Relaxed structures from a DFT study of Ru on Mo's site at the 1/2⟨111⟩ 71° mixed dislocation in Mo (Im-3m)

They can include metastable forms and reference structures, such as a clean host or a free molecule. Learned potentials proposed many of the starting structures, and made any amorphous part.

The defect in the dipole's cell (Mo608Ru), relaxed in PBEsol with the first 414 atoms held:
609
Lattice="37.2058 0 -0.4518 1.2365 31.0146 0.4354 0 0 8.1315" pbc="T T T"
Mo 36.503 13.11 -0.17
Mo 25.064 1.937 -0.149
Mo 32.927 1.933 -0.083
Mo 28.993 4.07 -0.117
Mo 36.82 4.25 -0.085
Mo 21.181 4.267 -0.144
Mo 25.13 6.333 -0.12
Mo 32.86 6.316 -0.112
Mo 17.371 6.608 -0.111
Mo 28.992 8.49 -0.117
Mo 36.648 8.634 -0.127
Mo 21.357 8.67 -0.1
Mo 32.789 10.741 -0.128
Mo 25.204 10.775 -0.101
Mo 21.506 13.174 -0.055
Mo 13.905 9.036 0.001
Mo 17.725 11.089 -0.047
Mo 14.124 13.567 0.037
Mo 17.855 15.637 0.018
Mo 10.41 11.468 0.111
Mo 10.399 15.875 0.106
Mo 6.924 9.01 0.228
Mo 6.688 13.537 0.182
Mo 2.95 15.581 0.2
Mo 22.271 30.952 0.219
Mo 3.434 6.584 0.337
Mo 3.089 11.046 0.273
Mo 3.693 2.279 0.429
Mo 7.634 4.643 0.438
Mo 38.205 30.953 0.424
Mo 7.77 0.3 0.521
Mo 15.705 0.194 0.643
Mo 11.747 2.535 0.604
Mo 19.779 2.158 0.719
Mo 15.888 4.507 0.737
Mo 11.963 6.821 0.708
Mo 27.685 1.873 0.775
Mo 35.569 2.031 0.842
Mo 31.592 4.093 0.797
Mo 23.794 4.17 0.767
Mo 27.705 6.286 0.785
Mo 35.445 6.386 0.794
Mo 19.969 6.503 0.786
Mo 31.546 8.502 0.784
Mo 23.896 8.584 0.795
Mo 16.336 8.886 0.841
Mo 27.727 10.72 0.792
Mo 35.31 10.815 0.764
Mo 20.198 10.967 0.831
Mo 16.582 13.432 0.902
Mo 5.072 28.987 0.946
Mo 9.275 9.206 1.041
Mo 12.848 11.391 0.952
Mo 9.16 13.642 1.036
Mo 12.898 15.846 0.98
Mo 16.654 17.957 0.961
Mo 9.136 18.08 1.014
Mo 5.331 20.204 1.024
Mo 12.914 20.298 0.997
Mo 16.745 22.435 0.993
Mo 9.094 22.517 1.004
Mo 5.196 24.632 0.994
Mo 12.935 24.733 1.003
Mo 16.847 26.849 1.021
Mo 9.049 26.926 0.991
Mo 12.955 29.146 1.013
Mo 5.542 11.198 1.137
Mo 5.418 15.718 1.07
Mo 6.079 6.699 1.244
Mo 1.978 8.735 1.219
Mo 1.771 13.242 1.159
Mo 2.253 4.361 1.279
Mo 2.436 0.066 1.365
Mo 6.379 2.417 1.367
Mo 10.411 0.344 1.469
Mo 10.405 4.759 1.465
Mo 18.37 0.067 1.57
Mo 22.428 2.039 1.639
Mo 14.434 2.425 1.569
Mo 30.302 1.872 1.702
Mo 26.396 4.1 1.68
Mo 34.199 4.157 1.712
Mo 18.549 4.379 1.656
Mo 30.28 6.28 1.691
Mo 22.553 6.41 1.687
Mo 14.726 6.717 1.691
Mo 26.442 8.519 1.693
Mo 34.1 8.553 1.686
Mo 18.83 8.77 1.719
Mo 30.258 10.707 1.687
Mo 22.694 10.862 1.719
Mo 15.277 11.234 1.798
Mo 19.039 13.299 1.776
Mo 11.562 9.219 1.891
Mo 11.65 13.653 1.893
Mo 7.902 15.827 1.942
Mo 15.384 15.757 1.855
Mo 11.649 18.09 1.903
Mo 15.437 20.244 1.889
Mo 7.852 20.278 1.916
Mo 3.993 22.384 1.915
Mo 11.648 22.529 1.905
Mo 7.78 24.703 1.9
Mo 15.511 24.686 1.909
Mo 3.821 26.769 1.873
Mo 11.648 26.949 1.905
Mo 7.714 29.086 1.871
Mo 15.577 29.082 1.937
Mo 7.973 11.368 1.982
Mo 4.231 13.387 2.03
Mo 4.138 17.908 1.959
Mo 0.83 6.478 2.149
Mo 4.482 8.855 2.097
Mo 0.609 10.919 2.105
Mo 1.02 2.149 2.216
Mo 4.919 4.491 2.198
Mo 8.834 6.815 2.218
Mo 35.532 30.827 2.206
Mo 5.109 0.192 2.293
Mo 9.07 2.532 2.331
Mo 13.05 0.301 2.416
Mo 17.114 2.289 2.507
Mo 13.177 4.653 2.495
Mo 36.503 13.11 2.54
Mo 25.064 1.937 2.562
Mo 32.927 1.933 2.628
Mo 28.993 4.07 2.593
Mo 36.82 4.25 2.625
Mo 21.181 4.267 2.567
Mo 25.13 6.333 2.59
Mo 32.86 6.316 2.599
Mo 17.371 6.608 2.6
Mo 28.992 8.49 2.594
Mo 36.648 8.634 2.584
Mo 21.357 8.67 2.61
Mo 32.789 10.741 2.583
Mo 25.204 10.775 2.61
Mo 13.905 9.036 2.712
Mo 17.725 11.089 2.663
Mo 21.506 13.174 2.656
Mo 14.124 13.567 2.748
Mo 17.855 15.637 2.729
Mo 2.414 28.87 2.735
Mo 10.41 11.467 2.822
Mo 10.399 15.875 2.816
Mo 6.629 18.014 2.839
Mo 14.158 18.044 2.789
Mo 2.826 20.1 2.846
Mo 17.947 20.157 2.78
Mo 10.383 20.311 2.812
Mo 6.541 22.465 2.813
Mo 14.199 22.5 2.805
Mo 2.604 24.541 2.802
Mo 18.088 24.609 2.811
Mo 10.36 24.739 2.807
Mo 6.441 26.862 2.786
Mo 14.244 26.919 2.819
Mo 10.339 29.147 2.796
Mo 6.924 9.01 2.939
Mo 6.688 13.537 2.893
Mo 2.95 15.581 2.911
Mo 18.212 28.98 2.86
Mo 22.271 30.952 2.93
Mo 3.434 6.584 3.047
Mo 3.089 11.046 2.983
Mo 3.693 2.279 3.139
Mo 7.634 4.643 3.148
Mo 38.205 30.953 3.135
Mo 7.77 0.3 3.232
Mo 11.747 2.535 3.315
Mo 15.705 0.194 3.353
Mo 19.779 2.158 3.43
Mo 15.888 4.507 3.448
Mo 11.963 6.821 3.419
Mo 27.685 1.873 3.485
Mo 31.592 4.093 3.508
Mo 23.794 4.17 3.477
Mo 27.705 6.286 3.495
Mo 35.445 6.386 3.505
Mo 19.969 6.503 3.497
Mo 31.546 8.502 3.495
Mo 23.896 8.584 3.505
Mo 27.727 10.72 3.502
Mo 35.31 10.815 3.475
Mo 20.198 10.967 3.542
Mo 35.569 2.031 3.553
Mo 16.336 8.886 3.552
Mo 16.582 13.432 3.612
Mo 12.848 11.391 3.662
Mo 9.16 13.642 3.746
Mo 12.898 15.846 3.691
Mo 16.654 17.957 3.672
Mo 9.136 18.08 3.725
Mo 5.331 20.204 3.735
Mo 12.914 20.298 3.707
Mo 16.745 22.435 3.704
Mo 9.094 22.517 3.714
Mo 5.196 24.632 3.704
Mo 12.935 24.733 3.714
Mo 16.847 26.849 3.732
Mo 9.049 26.926 3.701
Mo 5.072 28.987 3.657
Mo 12.955 29.146 3.724
Mo 9.274 9.205 3.752
Mo 5.542 11.198 3.848
Mo 5.418 15.718 3.78
Mo 1.978 8.735 3.929
Mo 1.771 13.242 3.869
Mo 2.253 4.361 3.99
Mo 6.079 6.699 3.954
Mo 2.436 0.066 4.075
Mo 6.379 2.417 4.078
Mo 10.411 0.344 4.179
Mo 10.405 4.759 4.176
Mo 18.37 0.067 4.28
Mo 22.428 2.039 4.349
Mo 14.434 2.425 4.279
Mo 30.302 1.872 4.413
Mo 26.396 4.1 4.39
Mo 34.199 4.157 4.423
Mo 18.549 4.379 4.367
Mo 30.28 6.28 4.402
Mo 22.553 6.41 4.398
Mo 14.726 6.717 4.402
Mo 26.442 8.519 4.404
Mo 34.1 8.553 4.396
Mo 18.83 8.77 4.429
Mo 30.258 10.707 4.397
Mo 22.694 10.862 4.429
Mo 15.277 11.234 4.509
Mo 19.039 13.299 4.487
Mo 11.562 9.219 4.602
Mo 11.65 13.653 4.603
Mo 15.384 15.757 4.565
Mo 11.649 18.09 4.613
Mo 15.437 20.244 4.6
Mo 7.852 20.278 4.627
Mo 3.993 22.384 4.626
Mo 11.648 22.529 4.616
Mo 7.78 24.703 4.61
Mo 15.511 24.686 4.619
Mo 3.821 26.769 4.584
Mo 11.648 26.949 4.616
Mo 7.714 29.086 4.581
Mo 15.577 29.082 4.647
Mo 7.973 11.368 4.693
Mo 4.231 13.387 4.741
Mo 7.902 15.827 4.653
Mo 4.138 17.908 4.669
Mo 4.482 8.855 4.808
Mo 0.609 10.919 4.816
Mo 1.02 2.149 4.926
Mo 4.919 4.491 4.909
Mo 0.83 6.478 4.86
Mo 8.834 6.815 4.928
Mo 35.532 30.827 4.917
Mo 5.109 0.192 5.004
Mo 9.07 2.532 5.041
Mo 13.05 0.301 5.126
Mo 17.114 2.289 5.218
Mo 13.177 4.653 5.205
Mo 25.064 1.937 5.272
Mo 32.927 1.933 5.338
Mo 28.993 4.07 5.304
Mo 36.82 4.25 5.336
Mo 21.181 4.267 5.277
Mo 25.13 6.333 5.301
Mo 32.86 6.316 5.309
Mo 17.371 6.608 5.31
Mo 28.992 8.49 5.304
Mo 36.648 8.634 5.294
Mo 21.357 8.67 5.321
Mo 32.788 10.741 5.293
Mo 25.204 10.775 5.32
Mo 36.503 13.11 5.251
Mo 13.905 9.036 5.422
Mo 17.725 11.089 5.374
Mo 21.506 13.174 5.366
Mo 17.855 15.637 5.439
Mo 2.414 28.87 5.445
Mo 10.41 11.467 5.532
Mo 14.124 13.567 5.459
Mo 10.399 15.875 5.527
Mo 14.158 18.044 5.5
Mo 17.947 20.157 5.49
Mo 10.383 20.311 5.522
Mo 6.541 22.465 5.524
Mo 14.199 22.5 5.516
Mo 2.604 24.541 5.512
Mo 18.088 24.609 5.522
Mo 10.36 24.739 5.518
Mo 6.441 26.862 5.497
Mo 14.244 26.919 5.529
Mo 10.339 29.147 5.507
Mo 6.924 9.01 5.649
Mo 6.688 13.537 5.603
Mo 2.95 15.581 5.621
Mo 6.629 18.014 5.55
Mo 2.826 20.1 5.556
Mo 18.212 28.98 5.57
Mo 22.271 30.952 5.64
Mo 3.089 11.046 5.694
Mo 3.693 2.279 5.85
Mo 3.434 6.584 5.758
Mo 38.205 30.953 5.845
Mo 7.77 0.3 5.942
Mo 7.634 4.642 5.859
Mo 11.747 2.535 6.025
Mo 15.705 0.194 6.064
Mo 19.779 2.158 6.14
Mo 11.963 6.821 6.129
Mo 27.685 1.873 6.196
Mo 31.592 4.093 6.218
Mo 23.794 4.17 6.188
Mo 15.888 4.507 6.158
Mo 27.705 6.286 6.206
Mo 35.445 6.386 6.215
Mo 19.969 6.503 6.207
Mo 31.546 8.502 6.205
Mo 23.896 8.584 6.216
Mo 27.727 10.72 6.213
Mo 35.31 10.815 6.185
Mo 35.569 2.031 6.263
Mo 16.336 8.886 6.262
Mo 20.198 10.967 6.252
Mo 16.582 13.432 6.323
Mo 12.848 11.39 6.373
Mo 12.898 15.846 6.401
Mo 16.654 17.957 6.382
Mo 9.136 18.08 6.435
Mo 5.331 20.204 6.445
Mo 12.914 20.298 6.418
Mo 16.745 22.435 6.415
Mo 9.094 22.517 6.425
Mo 5.196 24.632 6.415
Mo 12.935 24.733 6.424
Mo 16.847 26.849 6.442
Mo 9.049 26.926 6.412
Mo 5.072 28.987 6.367
Mo 12.955 29.146 6.434
Mo 9.274 9.206 6.463
Mo 9.16 13.642 6.457
Mo 5.418 15.718 6.491
Mo 1.978 8.735 6.64
Mo 5.542 11.198 6.558
Mo 1.771 13.242 6.58
Mo 2.253 4.361 6.7
Mo 6.079 6.699 6.665
Mo 2.436 0.066 6.786
Mo 6.379 2.417 6.789
Mo 10.411 0.344 6.89
Mo 10.405 4.758 6.887
Mo 18.37 0.067 6.991
Mo 14.434 2.425 6.99
Mo 30.302 1.872 7.124
Mo 22.428 2.039 7.06
Mo 26.396 4.1 7.101
Mo 34.199 4.157 7.134
Mo 18.549 4.379 7.078
Mo 30.28 6.28 7.113
Mo 22.553 6.41 7.109
Mo 14.726 6.717 7.113
Mo 26.442 8.519 7.115
Mo 34.1 8.553 7.107
Mo 18.83 8.77 7.14
Mo 30.258 10.707 7.108
Mo 22.694 10.862 7.14
Mo 15.277 11.234 7.22
Mo 19.039 13.299 7.198
Mo 11.562 9.219 7.313
Mo 11.65 13.653 7.314
Mo 15.384 15.757 7.276
Mo 11.649 18.09 7.324
Mo 15.437 20.244 7.311
Mo 7.852 20.278 7.338
Mo 3.993 22.384 7.337
Mo 11.648 22.529 7.327
Mo 7.78 24.703 7.321
Mo 15.511 24.686 7.33
Mo 3.821 26.769 7.295
Mo 11.648 26.949 7.327
Mo 7.714 29.086 7.292
Mo 7.973 11.368 7.404
Mo 7.902 15.827 7.364
Mo 4.138 17.908 7.38
Mo 15.577 29.082 7.358
Mo 4.482 8.855 7.519
Mo 0.609 10.919 7.527
Mo 4.231 13.387 7.452
Mo 1.02 2.149 7.637
Mo 4.919 4.491 7.62
Mo 0.83 6.478 7.571
Mo 8.834 6.815 7.639
Mo 35.532 30.827 7.627
Mo 5.109 0.192 7.715
Mo 13.05 0.301 7.837
Mo 9.07 2.532 7.752
Mo 17.114 2.289 7.929
Mo 13.177 4.653 7.916
Mo 14.158 18.044 8.211
Mo 17.947 20.157 8.201
Mo 10.383 20.311 8.233
Mo 6.541 22.465 8.235
Mo 14.199 22.5 8.227
Mo 2.604 24.541 8.223
Mo 18.088 24.609 8.233
Mo 10.36 24.739 8.229
Mo 6.441 26.862 8.208
Mo 14.244 26.919 8.24
Mo 2.414 28.87 8.156
Mo 10.339 29.147 8.218
Mo 6.629 18.014 8.261
Mo 2.826 20.1 8.267
Mo 18.212 28.98 8.281
Mo 32.738 15.197 -0.157
Mo 28.992 12.93 -0.115
Mo 25.255 15.258 -0.07
Mo 21.6 17.719 0.01
Mo 25.361 19.782 -0.018
Mo 21.809 22.249 0.067
Mo 25.934 24.285 0.096
Mo 22.098 26.638 0.132
Mo 26.215 28.585 0.226
Mo 30.256 26.251 0.339
Mo 30.23 30.674 0.324
Mo 34.266 28.606 0.425
Mo 34.575 24.325 0.55
Mo 35.087 19.83 0.647
Mo 35.22 15.306 0.716
Mo 31.477 17.384 0.746
Mo 31.318 21.867 0.734
Mo 31.505 12.941 0.773
Mo 23.987 13.062 0.826
Mo 27.743 15.171 0.805
Mo 27.782 19.62 0.837
Mo 20.32 15.509 0.894
Mo 24.057 17.584 0.882
Mo 24.302 22.128 0.938
Mo 20.442 20.051 0.956
Mo 1.453 22.283 1.022
Mo 20.675 24.516 1
Mo 1.184 26.658 0.962
Mo 1.662 17.778 1.081
Mo 28.781 24.181 1.127
Mo 24.766 26.502 1.053
Mo 20.865 28.859 1.069
Mo 24.939 30.82 1.148
Mo 28.899 28.476 1.194
Mo 32.872 30.721 1.27
Mo 33.018 26.385 1.362
Mo 36.951 28.742 1.361
Mo 37.546 19.977 1.515
Mo 37.21 24.435 1.452
Mo 37.69 15.44 1.587
Mo 33.947 17.493 1.602
Mo 33.687 22.023 1.551
Mo 26.483 12.974 1.708
Mo 34.011 13.007 1.659
Mo 30.242 15.147 1.68
Mo 26.509 17.438 1.749
Mo 30.219 19.567 1.658
Mo 26.742 21.967 1.747
Mo 22.784 15.379 1.769
Mo 19.134 17.844 1.842
Mo 22.914 19.928 1.832
Mo 19.284 22.349 1.888
Mo 23.279 24.409 1.897
Mo 19.462 26.752 1.931
Mo 27.48 26.348 2.017
Mo 23.533 28.725 1.994
Mo 27.592 30.713 2.087
Mo 31.575 28.489 2.176
Mo 31.82 24.205 2.304
Mo 35.727 26.531 2.304
Mo 36.145 22.168 2.4
Mo 36.405 17.638 2.467
Mo 32.654 19.671 2.505
Mo 28.992 12.929 2.595
Mo 32.738 15.198 2.553
Mo 25.257 15.26 2.641
Mo 28.989 17.37 2.598
Mo 29.058 21.806 2.597
Mo 21.601 17.719 2.721
Mo 25.359 19.78 2.694
Mo 21.81 22.249 2.777
Mo 25.935 24.291 2.807
Mo 22.098 26.637 2.842
Mo 26.217 28.581 2.938
Mo 30.229 30.673 3.034
Mo 30.253 26.263 3.055
Mo 34.265 28.605 3.136
Mo 34.569 24.321 3.257
Mo 35.221 15.306 3.427
Mo 35.087 19.832 3.358
Mo 31.505 12.941 3.483
Mo 23.987 13.061 3.536
Mo 27.742 15.169 3.517
Mo 31.476 17.388 3.454
Mo 27.787 19.623 3.539
Mo 31.339 21.819 3.46
Mo 20.32 15.509 3.604
Mo 24.057 17.582 3.595
Mo 24.31 22.129 3.644
Mo 20.442 20.052 3.666
Mo 1.455 22.283 3.732
Mo 20.675 24.515 3.711
Mo 1.184 26.658 3.672
Mo 1.662 17.778 3.792
Mo 28.718 24.196 3.831
Mo 24.765 26.503 3.764
Mo 20.865 28.859 3.78
Mo 28.9 28.476 3.904
Mo 24.94 30.819 3.858
Mo 32.872 30.721 3.981
Mo 33.015 26.38 4.071
Mo 36.951 28.742 4.071
Mo 37.545 19.976 4.225
Mo 37.21 24.435 4.163
Mo 37.689 15.44 4.298
Mo 33.947 17.492 4.311
Mo 33.695 22.019 4.271
Mo 26.484 12.975 4.419
Mo 34.011 13.008 4.369
Mo 30.242 15.146 4.388
Mo 30.22 19.56 4.377
Mo 22.785 15.38 4.479
Mo 26.517 17.452 4.459
Mo 22.913 19.929 4.542
Mo 26.729 21.969 4.479
Mo 19.135 17.844 4.553
Mo 19.284 22.349 4.598
Mo 23.277 24.409 4.607
Mo 19.462 26.752 4.642
Mo 27.489 26.345 4.737
Mo 23.533 28.725 4.704
Mo 27.593 30.713 4.798
Mo 31.575 28.489 4.887
Mo 31.831 24.198 5.013
Mo 35.729 26.531 5.013
Mo 36.152 22.166 5.11
Mo 36.405 17.638 5.177
Mo 32.655 19.664 5.223
Mo 28.992 12.929 5.306
Mo 32.738 15.199 5.264
Mo 28.991 17.366 5.312
Mo 29.052 21.782 5.308
Mo 25.256 15.259 5.352
Mo 21.601 17.719 5.431
Mo 25.359 19.78 5.406
Mo 21.813 22.249 5.487
Mo 25.931 24.3 5.517
Mo 22.098 26.637 5.553
Mo 26.217 28.581 5.649
Mo 30.23 30.673 5.745
Mo 30.251 26.249 5.766
Mo 34.265 28.605 5.846
Mo 34.573 24.323 5.967
Mo 35.221 15.305 6.137
Mo 35.087 19.828 6.069
Mo 31.505 12.941 6.194
Mo 23.987 13.061 6.247
Mo 27.742 15.172 6.226
Mo 31.483 17.375 6.165
Mo 31.322 21.827 6.189
Mo 20.32 15.508 6.314
Mo 24.057 17.583 6.304
Mo 27.788 19.628 6.261
Mo 20.442 20.052 6.376
Mo 24.298 22.13 6.358
Mo 1.454 22.283 6.443
Mo 20.674 24.516 6.421
Mo 1.184 26.657 6.383
Mo 1.662 17.778 6.502
Mo 24.767 26.502 6.477
Mo 20.865 28.859 6.49
Mo 28.729 24.139 6.557
Mo 28.902 28.474 6.616
Mo 24.939 30.821 6.569
Mo 32.872 30.72 6.691
Mo 33.021 26.385 6.779
Mo 36.951 28.742 6.782
Mo 37.546 19.975 6.935
Mo 37.21 24.434 6.873
Mo 37.689 15.44 7.008
Mo 33.948 17.493 7.025
Mo 33.696 22.019 6.977
Mo 26.483 12.974 7.129
Mo 34.011 13.008 7.08
Mo 30.241 15.146 7.1
Mo 30.225 19.546 7.081
Mo 22.784 15.38 7.19
Mo 26.516 17.449 7.168
Mo 26.715 21.984 7.184
Mo 19.135 17.844 7.264
Mo 22.912 19.927 7.252
Mo 19.286 22.349 7.309
Mo 23.275 24.411 7.319
Mo 27.492 26.333 7.447
Mo 19.462 26.752 7.352
Mo 23.534 28.725 7.414
Mo 27.593 30.713 7.508
Mo 31.575 28.488 7.596
Mo 31.864 24.213 7.718
Mo 35.729 26.532 7.725
Mo 36.15 22.167 7.822
Mo 36.406 17.637 7.888
Mo 32.649 19.673 7.934
Mo 28.989 17.367 8.023
Ru 29.032 21.736 8.019
